Relaxed structures from a DFT study of the reaction AsH3(g) + H* → AsH2* + H2(g) (exchange with a surface group; the two bonds swap partners) at a surface Ge atom on H-covered Ge(110)

They can include metastable forms and reference structures, such as a clean host or a free molecule. Learned potentials proposed many of the starting structures, and made any amorphous part.

A slab (AsGe60H27), relaxed in r2SCAN+rVV10 with the first 24 atoms held:
88
Lattice="12.0007 0 0 0 11.3144 0 0 0 27.5" pbc="T T F"
H 0 0.889 6
H 4 0.889 6
H 8.001 0.889 6
H 2 3.354 6
H 6 3.354 6
H 10.001 3.354 6
H 0 6.546 6
H 4 6.546 6
H 8.001 6.546 6
H 2 9.011 6
H 6 9.011 6
H 10.001 9.011 6
Ge 0 0 7.257
Ge 4 0 7.257
Ge 8.001 0 7.257
Ge 2 4.243 7.257
Ge 6 4.243 7.257
Ge 10.001 4.243 7.257
Ge 0 5.657 7.257
Ge 4 5.657 7.257
Ge 8.001 5.657 7.257
Ge 2 9.9 7.257
Ge 6 9.9 7.257
Ge 10.001 9.9 7.257
Ge 0 1.416 9.236
Ge 4 1.416 9.236
Ge 8 1.416 9.236
Ge 2 2.827 9.236
Ge 6 2.827 9.237
Ge 10.001 2.827 9.236
Ge 0 7.073 9.237
Ge 4 7.073 9.234
Ge 8 7.073 9.235
Ge 2 8.485 9.236
Ge 6 8.484 9.236
Ge 10 8.485 9.237
Ge -0.001 0.001 11.227
Ge 4.001 0.002 11.229
Ge 7.999 0.003 11.229
Ge 2 4.241 11.228
Ge 6 4.242 11.229
Ge 10 4.241 11.228
Ge 0 5.657 11.228
Ge 3.999 5.656 11.223
Ge 8 5.656 11.225
Ge 2 9.901 11.228
Ge 6 9.9 11.227
Ge 10 9.901 11.228
Ge 4.001 1.415 13.225
Ge 7.998 1.416 13.225
Ge 11.999 1.412 13.222
Ge 1.999 2.825 13.221
Ge 5.999 2.834 13.228
Ge 10 2.827 13.223
Ge -0.001 7.071 13.221
Ge 3.998 7.071 13.212
Ge 8.001 7.072 13.215
Ge 1.999 8.485 13.219
Ge 6 8.483 13.217
Ge 10 8.486 13.22
Ge 1.998 4.257 15.191
Ge 5.999 4.272 15.201
Ge 9.999 4.26 15.192
Ge -0.001 5.642 15.193
Ge 3.992 5.648 15.186
Ge 8.005 5.65 15.19
Ge 2 9.913 15.193
Ge 6 9.909 15.191
Ge 9.999 9.912 15.194
Ge -0.001 11.296 15.193
Ge 4.001 11.295 15.195
Ge 7.999 11.295 15.195
H 0 0.878 16.446
H 7.996 0.875 16.45
H 2.004 3.365 16.447
H 9.995 3.366 16.448
H 0.002 6.537 16.447
H 3.975 6.558 16.428
H 8.021 6.561 16.433
H 2 9.015 16.446
H 6.002 9.007 16.442
H 9.998 9.015 16.447
H 4.003 0.876 16.45
H 5.999 3.374 16.454
H 5.911 5.726 18.182
H 4.923 7.586 18.718
As 6.199 6.876 19.129
H 5.487 6.169 20.268

A slab (AsGe60H27), relaxed in r2SCAN+rVV10 with the first 24 atoms held:
88
Lattice="12.0007 0 0 0 11.3144 0 0 0 27.5" pbc="T T F"
H 0 0.889 6
H 4 0.889 6
H 8.001 0.889 6
H 2 3.354 6
H 6 3.354 6
H 10.001 3.354 6
H 0 6.546 6
H 4 6.546 6
H 8.001 6.546 6
H 2 9.011 6
H 6 9.011 6
H 10.001 9.011 6
Ge 0 0 7.257
Ge 4 0 7.257
Ge 8.001 0 7.257
Ge 2 4.243 7.257
Ge 6 4.243 7.257
Ge 10.001 4.243 7.257
Ge 0 5.657 7.257
Ge 4 5.657 7.257
Ge 8.001 5.657 7.257
Ge 2 9.9 7.257
Ge 6 9.9 7.257
Ge 10.001 9.9 7.257
Ge 0 1.415 9.236
Ge 4.001 1.415 9.237
Ge 8.001 1.415 9.236
Ge 2 2.826 9.234
Ge 6.001 2.827 9.237
Ge 10.001 2.827 9.237
Ge 0 7.073 9.236
Ge 4 7.074 9.235
Ge 8 7.072 9.237
Ge 2 8.485 9.237
Ge 6.001 8.485 9.237
Ge 10 8.485 9.236
Ge 0 0.001 11.229
Ge 4.001 0.001 11.229
Ge 8.001 0.002 11.229
Ge 2 4.243 11.223
Ge 6 4.242 11.229
Ge 10.001 4.242 11.229
Ge 0 5.658 11.228
Ge 4 5.657 11.224
Ge 8 5.657 11.229
Ge 2 9.9 11.229
Ge 6.001 9.9 11.229
Ge 10 9.899 11.229
Ge 0.001 1.415 13.222
Ge 4 1.415 13.222
Ge 8.001 1.417 13.223
Ge 2.001 2.829 13.215
Ge 6 2.83 13.224
Ge 10.002 2.829 13.224
Ge 0 7.071 13.222
Ge 4 7.069 13.218
Ge 8 7.071 13.223
Ge 2.001 8.484 13.222
Ge 6 8.485 13.222
Ge 10 8.484 13.222
Ge 2 4.258 15.186
Ge 6 4.26 15.197
Ge 10.001 4.258 15.197
Ge 0 5.642 15.196
Ge 4 5.645 15.194
Ge 8.001 5.642 15.196
Ge 2.001 9.912 15.195
Ge 6.001 9.917 15.193
Ge 10.001 9.915 15.193
Ge 0.001 11.297 15.193
Ge 4 11.298 15.195
Ge 8.002 11.3 15.193
H 4 0.881 16.448
H 8.002 0.881 16.447
H 11.998 0.877 16.447
H 1.995 3.344 16.428
H 5.998 3.362 16.45
H 0.005 6.54 16.448
H 8.001 6.54 16.449
H 3.999 6.552 16.438
H 2.001 9.015 16.448
H 6.007 9.023 16.448
H 10.001 9.019 16.447
H 10.003 3.362 16.45
H 2.011 5.685 18.242
H 3.738 4.38 18.464
As 2.438 4.6 19.214
H 3.087 5.618 20.136

A slab (AsGe60H25), relaxed in r2SCAN+rVV10 with the first 24 atoms held:
86
Lattice="12.0007 0 0 0 11.3144 0 0 0 27.5" pbc="T T F"
H 0 0.889 6
H 4 0.889 6
H 8.001 0.889 6
H 2 3.354 6
H 6 3.354 6
H 10.001 3.354 6
H 0 6.546 6
H 4 6.546 6
H 8.001 6.546 6
H 2 9.011 6
H 6 9.011 6
H 10.001 9.011 6
Ge 0 0 7.257
Ge 4 0 7.257
Ge 8.001 0 7.257
Ge 2 4.243 7.257
Ge 6 4.243 7.257
Ge 10.001 4.243 7.257
Ge 0 5.657 7.257
Ge 4 5.657 7.257
Ge 8.001 5.657 7.257
Ge 2 9.9 7.257
Ge 6 9.9 7.257
Ge 10.001 9.9 7.257
Ge 0 1.416 9.235
Ge 4 1.415 9.237
Ge 8 1.416 9.236
Ge 2.001 2.829 9.236
Ge 5.999 2.828 9.236
Ge 10 2.828 9.236
Ge 0.001 7.073 9.235
Ge 4 7.072 9.242
Ge 7.999 7.074 9.235
Ge 2 8.484 9.237
Ge 5.999 8.485 9.236
Ge 10.001 8.482 9.234
Ge 2.001 4.246 11.227
Ge 5.999 4.243 11.227
Ge 9.999 4.25 11.223
Ge 0 5.661 11.229
Ge 4 5.663 11.244
Ge 7.997 5.661 11.227
Ge 2 9.896 11.23
Ge 6 9.897 11.228
Ge 10.002 9.894 11.225
Ge -0.001 11.312 11.224
Ge 3.999 11.311 11.227
Ge 8.003 11.309 11.222
Ge 3.999 1.409 13.22
Ge 8.008 1.412 13.208
Ge 11.993 1.422 13.207
Ge 1.999 2.823 13.211
Ge 6.006 2.814 13.206
Ge 9.999 2.837 13.212
Ge 0 7.073 13.225
Ge 3.999 7.078 13.25
Ge 7.999 7.072 13.223
Ge 1.997 8.491 13.233
Ge 6.001 8.489 13.227
Ge 9.999 8.486 13.223
Ge 11.988 0.007 15.182
Ge 6.003 4.236 15.177
Ge 2.002 4.251 15.182
Ge 10.001 4.257 15.192
Ge 0.003 5.638 15.193
Ge 4.01 5.628 15.221
Ge 7.996 5.635 15.19
Ge 1.98 9.935 15.196
Ge 6.003 9.931 15.191
Ge 9.999 9.923 15.19
Ge 3.993 11.301 15.199
Ge 8.003 11.311 15.187
H 3.999 0.891 16.447
H 8.006 0.898 16.436
H 11.982 0.906 16.434
H 2.005 3.361 16.442
H 6.002 3.352 16.44
H 9.999 3.355 16.441
H 0.009 6.532 16.449
H 7.994 6.53 16.445
H 6.028 9.043 16.449
H 10.004 9.032 16.448
H 1.946 9.054 16.454
As 3.976 6.86 17.347
H 5.485 6.747 17.498
H 3.766 5.55 18.094
